Relaxed point defects in Pt3In2 (Pmma)

Each is one defect in a periodic cell, named by the atoms that it adds and removes. Nearby atoms may have rearranged, and its site needn't be the most stable one. Unless it was free, the lattice is the bulk crystal's, which may come from another functional.

One Pt vacancy (In24Pt35), relaxed in r2SCAN:
59
Lattice="-5.6003 0 7.6976 0 0 15.3952 0 12.8772 0" pbc="T T T"
Pt -0.003 4.279 0.028
Pt -0.003 8.598 0.028
Pt -1.422 4.336 2.614
Pt -1.422 8.541 2.614
Pt -1.361 0 2.696
Pt -2.801 2.142 3.859
Pt 0 2.135 3.918
Pt -2.802 6.439 3.912
Pt -0.007 6.439 3.882
Pt -2.801 10.735 3.859
Pt 0 10.742 3.918
In -1.407 4.276 5.319
In -1.407 8.601 5.319
In -1.372 0 5.37
In -4.2 2.134 6.688
In -4.2 6.439 6.653
In -4.2 10.743 6.688
Pt -0.003 0 7.708
Pt -2.797 4.279 7.726
Pt -2.797 8.598 7.726
Pt -5.581 0 7.789
Pt -2.819 0 7.789
In -1.377 6.439 8.696
In -1.368 2.14 8.796
In -1.368 10.737 8.796
In -4.2 4.322 10.116
In -4.2 8.555 10.116
Pt -1.378 4.336 10.311
Pt -1.378 8.541 10.311
In -4.2 0 10.37
Pt -1.439 0 10.393
Pt -2.8 2.135 11.615
Pt 0 2.142 11.557
Pt -2.793 6.439 11.579
Pt -2.8 10.742 11.615
Pt 0 10.735 11.557
Pt -4.2 4.278 12.805
Pt -4.2 8.599 12.805
In -1.393 4.276 13.017
In -1.393 8.601 13.017
In -1.429 0 13.067
In -4.2 1.911 14.06
In -4.2 10.966 14.06
In -4.2 6.439 14.334
Pt -2.797 0 15.406
Pt -5.575 4.255 15.378
Pt -2.826 4.255 15.378
Pt -5.575 8.622 15.378
Pt -2.826 8.622 15.378
In -1.423 6.439 16.394
In -1.432 2.14 16.494
In -1.432 10.737 16.494
In -4.2 0 17.808
In -4.2 4.273 17.792
In -4.2 8.604 17.792
Pt -5.599 6.439 19.307
Pt -4.2 0 20.511
Pt -4.2 4.27 20.49
Pt -4.2 8.607 20.49
